Relaxed crystal structures

CeRh2B2C (I4/mmm), relaxed in PBE:
{"group": "I4/mmm", "cell": {"a": 3.848, "c": 10.217}, "sites": [["Ce", "2a", 0, 0, 0], ["Rh", "4d", 0, 0.5, 0.25], ["B", "4e", 0, 0, 0.3527], ["C", "2b", 0, 0, 0.5]]}

Ta4B3C (Cmcm), relaxed in PBE:
{"group": "Cmcm", "cell": {"a": 3.257, "b": 35.508, "c": 3.152}, "sites": [["Ta", "4c", 0, 0.0358, 0.25], ["Ta", "4c", 0, 0.4125, 0.25], ["Ta", "4c", 0, 0.6598, 0.25], ["Ta", "4c", 0, 0.7802, 0.25], ["B", "4c", 0, 0.4854, 0.25], ["B", "4c", 0, 0.1092, 0.25], ["B", "4c", 0, 0.8621, 0.25], ["C", "4c", 0, 0.7197, 0.25]]}

Ta5B4C2 (Immm), relaxed in PBE:
{"group": "Immm", "cell": {"a": 3.243, "b": 3.137, "c": 23.336}, "sites": [["Ta", "2a", 0, 0, 0], ["Ta", "4j", 0.5, 0, 0.3874], ["Ta", "4j", 0.5, 0, 0.2039], ["B", "4i", 0, 0, 0.4607], ["B", "4j", 0.5, 0, 0.0802], ["C", "4j", 0.5, 0, 0.2962]]}

Ta4B3C (Cmcm), relaxed in PBE:
{"group": "Cmcm", "cell": {"a": 3.179, "b": 35.632, "c": 3.22}, "sites": [["Ta", "4c", 0, 0.0361, 0.25], ["Ta", "4c", 0, 0.4124, 0.25], ["Ta", "4c", 0, 0.8399, 0.25], ["Ta", "4c", 0, 0.7201, 0.25], ["B", "4c", 0, 0.4854, 0.25], ["B", "4c", 0, 0.1093, 0.25], ["B", "4c", 0, 0.6378, 0.25], ["C", "4c", 0, 0.7804, 0.25]]}

Ta3WB3C (Cmcm), relaxed in PBE:
{"group": "Cmcm", "cell": {"a": 3.221, "b": 35.128, "c": 3.142}, "sites": [["Ta", "4c", 0, 0.0364, 0.25], ["Ta", "4c", 0, 0.4111, 0.25], ["W", "4c", 0, 0.6598, 0.25], ["Ta", "4c", 0, 0.7828, 0.25], ["B", "4c", 0, 0.4856, 0.25], ["B", "4c", 0, 0.1109, 0.25], ["B", "4c", 0, 0.8595, 0.25], ["C", "4c", 0, 0.7203, 0.25]]}

Ta5B4C (Pmmn), relaxed in PBE:
{"group": "Pmmn", "origin": 2, "cell": {"a": 3.263, "b": 3.157, "c": 22.108}, "sites": [["Ta", "2a", 0.25, 0.25, 0.0415], ["Ta", "2b", 0.25, 0.75, 0.1565], ["Ta", "2b", 0.25, 0.75, 0.7606], ["Ta", "2a", 0.25, 0.25, 0.6448], ["Ta", "2a", 0.25, 0.25, 0.4516], ["B", "2a", 0.25, 0.25, 0.9244], ["B", "2b", 0.25, 0.75, 0.8775], ["B", "2b", 0.25, 0.75, 0.274], ["B", "2a", 0.25, 0.25, 0.3203], ["C", "2a", 0.25, 0.25, 0.5487]]}
